Relaxed crystal structures

YPSe3 (P63/m), relaxed in r2SCAN+rVV10:
{"group": "P6_3/m", "cell": {"a": 7.017, "c": 4.944}, "sites": [["Y", "2c", "1/3", "2/3", 0.25], ["P", "2a", 0, 0, 0.25], ["Se", "6h", 0.3815, 0.1003, 0.25]]}

YPSe3 (Pnma), relaxed in r2SCAN+rVV10:
{"group": "Pnma", "cell": {"a": 8.017, "b": 10.088, "c": 6.529}, "sites": [["Y", "4b", 0, 0, 0.5], ["P", "4c", 0.0258, 0.25, 0.9837], ["Se", "4c", 0.1018, 0.25, 0.3232], ["Se", "8d", 0.1787, 0.0766, 0.8557]]}

YPSe3 (P21/c), relaxed in r2SCAN+rVV10:
{"group": "P2_1/n", "cell": {"a": 7.167, "b": 8.602, "c": 8.247, "beta": 102.42}, "sites": [["Y", "4e", 0.3074, 0.1505, 0.139], ["P", "4e", 0.2112, 0.18, 0.586], ["Se", "4e", 0.178, 0.991, 0.391], ["Se", "4e", 0.4092, 0.3248, 0.4557], ["Se", "4e", 0.396, 0.0843, 0.8217]]}

YPSe3 (P-1), relaxed in r2SCAN+rVV10:
{"group": "P-1", "cell": {"a": 5.581, "b": 5.609, "c": 16.705, "alpha": 101.13, "beta": 92.49, "gamma": 92.74}, "sites": [["Y", "2i", 0.2638, 0.0695, 0.1175], ["Y", "2i", 0.7658, 0.5746, 0.1185], ["Se", "2i", 0.7584, 0.0404, 0.0641], ["Se", "2i", 0.2589, 0.5394, 0.0677], ["Se", "2i", 0.1053, 0.8286, 0.2446], ["Se", "2i", 0.6203, 0.2956, 0.2376], ["P", "2i", 0.0563, 0.9951, 0.3798], ["P", "2i", 0.5737, 0.4172, 0.3742], ["Se", "2i", 0.1776, 0.4017, 0.4013], ["Se", "2i", 0.6657, 1.0499, 0.4094]]}

YPSe3 (P21), relaxed in r2SCAN+rVV10:
{"group": "P2_1", "cell": {"a": 5.674, "b": 4.203, "c": 10.979, "beta": 94.79}, "sites": [["Y", "2a", 0.2754, 0.25, 0.1081], ["Se", "2a", 0.7612, 0.2618, 0.0724], ["Se", "2a", 0.162, 0.7538, 0.2749], ["P", "2a", 0.4698, 0.0257, 0.3727], ["Se", "2a", 0.7396, 0.6822, 0.4675]]}

YPSe3 (P21), relaxed in r2SCAN+rVV10:
{"group": "P2_1", "cell": {"a": 5.628, "b": 4.311, "c": 10.506, "beta": 96.05}, "sites": [["Y", "2a", 0.2835, 0.25, 0.1239], ["Se", "2a", 0.7609, 0.2586, 0.0558], ["Se", "2a", 0.1062, 0.7433, 0.2831], ["P", "2a", 0.251, -0.0005, 0.4621], ["Se", "2a", 0.5976, 0.1357, 0.3823]]}

YPSe3 (P21), no spin, relaxed in r2SCAN+rVV10:
{"group": "P2_1", "cell": {"a": 9.997, "b": 7.261, "c": 6.818, "beta": 95.96}, "sites": [["Y", "2a", 0.0276, 0.3776, 0.7001], ["Y", "2a", 0.5275, 0.6145, 0.7901], ["P", "2a", 0.8401, 0.3558, 0.1896], ["P", "2a", 0.6897, 0.5627, 0.335], ["Se", "2a", 0.0298, 0.6362, 0.0019], ["Se", "2a", 0.4819, 0.476, 0.3999], ["Se", "2a", 0.6537, 0.2936, 0.9725], ["Se", "2a", 0.8048, 0.6656, 0.6166], ["Se", "2a", 0.8203, 0.1714, 0.4592], ["Se", "2a", 0.6803, 0.8103, 0.1291]]}

YPSe3 (P-1), relaxed in r2SCAN+rVV10:
{"group": "P-1", "cell": {"a": 6.423, "b": 10.81, "c": 9.186, "alpha": 61.04, "beta": 63.04, "gamma": 77.09}, "sites": [["Y", "2i", 0.0583, 0.2588, 0.8472], ["Y", "2i", 0.2048, -0.0482, 0.2618], ["Se", "2i", 0.2876, -0.0202, -0.0818], ["Se", "2i", 0.2551, 0.2487, 0.0867], ["Se", "2i", 0.7182, 0.4004, 0.0532], ["Se", "2i", 0.7357, 1.081, 0.4342], ["P", "2i", 0.8877, 0.2939, 0.2408], ["P", "2i", 0.8856, 0.4139, 0.3969], ["Se", "2i", 1.1628, 0.2731, 0.4931], ["Se", "2i", 0.5822, 0.3344, 0.6727]]}

YPSe3 (P-1), no spin, relaxed in r2SCAN+rVV10:
{"group": "P-1", "cell": {"a": 5.527, "b": 7.237, "c": 7.237, "alpha": 102.92, "beta": 101.75, "gamma": 109.11}, "sites": [["Y", "2i", 0.2386, 0.351, 0.6808], ["P", "2i", 0.8781, 0.8392, 0.8744], ["Se", "2i", 0.7942, 0.4952, 0.6683], ["Se", "2i", 0.7635, 0.9787, 0.6388], ["Se", "2i", 0.5163, 0.7561, 0.9851]]}

YPSe3 (P21/c), relaxed in r2SCAN+rVV10:
{"group": "P2_1/c", "cell": {"a": 7.518, "b": 5.655, "c": 12.599, "beta": 113.08}, "sites": [["Y", "4e", 0.3122, 0.6378, 0.3205], ["P", "4e", 0.1875, 0.0501, 0.1499], ["Se", "4e", 0.4509, 0.1332, 0.3192], ["Se", "4e", 0.2918, 0.1528, 0.0098], ["Se", "4e", 0.0018, 0.3713, 0.1441]]}

YPSe3 (P212121), relaxed in r2SCAN+rVV10:
{"group": "P2_12_12_1", "cell": {"a": 7.361, "b": 5.655, "c": 11.835}, "sites": [["Y", "4a", 0.2664, 0.8809, 0.3277], ["P", "4a", 0.2472, 0.3054, 0.1547], ["Se", "4a", 0.4093, 0.3727, 0.3189], ["Se", "4a", 0.44, 0.3711, 0.0084], ["Se", "4a", 0.0743, 0.6396, 0.15]]}

YPSe3 (P21/c), relaxed in r2SCAN+rVV10:
{"group": "P2_1/c", "cell": {"a": 5.568, "b": 13.401, "c": 6.814, "beta": 103.53}, "sites": [["Y", "4e", 0.1792, 0.0884, 0.2526], ["P", "4e", 0.6056, 0.9033, 0.1507], ["Se", "4e", 0.7081, 0.0399, 0.3597], ["Se", "4e", 0.7488, 0.7876, 0.3914], ["Se", "4e", 0.1923, 0.8835, 0.1281]]}

YPSe3 (Pna21), relaxed in r2SCAN+rVV10:
{"group": "Pna2_1", "cell": {"a": 6.809, "b": 13.157, "c": 5.577}, "sites": [["Y", "4a", 0.2402, 0.087, 0.881], ["P", "4a", 0.1947, 0.9043, 0.3583], ["Se", "4a", 0.3835, 0.0479, 0.3705], ["Se", "4a", 0.4199, 0.7845, 0.2669], ["Se", "4a", 0.0957, 0.8872, 0.7399]]}

YPSe3 (P-1), relaxed in r2SCAN+rVV10:
{"group": "P-1", "cell": {"a": 5.52, "b": 7.134, "c": 6.784, "alpha": 96.95, "beta": 104.23, "gamma": 104.15}, "sites": [["Y", "2i", 0.2485, 0.178, 0.2848], ["P", "2i", 0.531, 0.7995, 0.1085], ["Se", "2i", 0.7369, 0.0708, 0.371], ["Se", "2i", 0.6014, 0.5727, 0.3087], ["Se", "2i", 0.1029, 0.7695, 0.0832]]}

YPSe3 (P21/c), relaxed in r2SCAN+rVV10:
{"group": "P2_1/c", "cell": {"a": 5.763, "b": 13.064, "c": 6.72, "beta": 98.93}, "sites": [["Y", "4e", 0.2021, 0.09, 0.263], ["P", "4e", 0.7479, 0.9091, 0.1597], ["Se", "4e", 0.7269, 0.0479, 0.3627], ["Se", "4e", 0.6566, 0.7882, 0.3753], ["Se", "4e", 0.1267, 0.8814, 0.1227]]}

YPSe3 (Pc), relaxed in r2SCAN+rVV10:
{"group": "Pc", "cell": {"a": 5.626, "b": 13.434, "c": 6.762, "beta": 101.48}, "sites": [["Y", "2a", 0.8208, 0.6593, 0.7474], ["Y", "2a", 0.1999, 0.84, 0.2627], ["P", "2a", 0.6143, 0.6543, 0.146], ["P", "2a", 0.2624, 0.8435, 0.8397], ["Se", "2a", 0.7154, 0.7892, 0.3562], ["Se", "2a", 0.7461, 0.5381, 0.3863], ["Se", "2a", 0.208, 0.6347, 0.1287], ["Se", "2a", 0.2833, 0.7087, 0.6367], ["Se", "2a", 0.321, 0.9633, 0.6207], ["Se", "2a", 0.871, 0.8608, 0.8733]]}

YPSe3 (P21), relaxed in r2SCAN+rVV10:
{"group": "P2_1", "cell": {"a": 7.184, "b": 7.19, "c": 19.853, "beta": 93.46}, "sites": [["Y", "2a", 0.0049, 0, 0.0632], ["Y", "2a", 0.0516, 0.1349, 0.5628], ["Y", "2a", 0.4693, 0.6093, 0.5613], ["Y", "2a", 0.4711, 0.0819, 0.9389], ["P", "2a", 0.1064, 0.1732, 0.76], ["P", "2a", 0.1766, 0.4747, 0.7421], ["P", "2a", 0.4064, 0.0956, 0.7401], ["P", "2a", 0.4857, 0.4043, 0.7586], ["Se", "2a", 0.0648, 0.6724, 0.8083], ["Se", "2a", 0.0811, 0.1446, 0.8685], ["Se", "2a", 0.1006, 0.5558, 0.3088], ["Se", "2a", 0.13, 0.5149, 0.6331], ["Se", "2a", 0.243, 0.3703, 0.4732], ["Se", "2a", 0.2476, 0.2989, 0.0269], ["Se", "2a", 0.2487, 0.8712, 0.4852], ["Se", "2a", 0.2486, 0.7845, 0.9854], ["Se", "2a", 0.3374, 0.0329, 0.31], ["Se", "2a", 0.4062, 0.0221, 0.6337], ["Se", "2a", 0.4251, 0.9222, 0.1347], ["Se", "2a", 0.4597, 0.4112, 0.188]]}
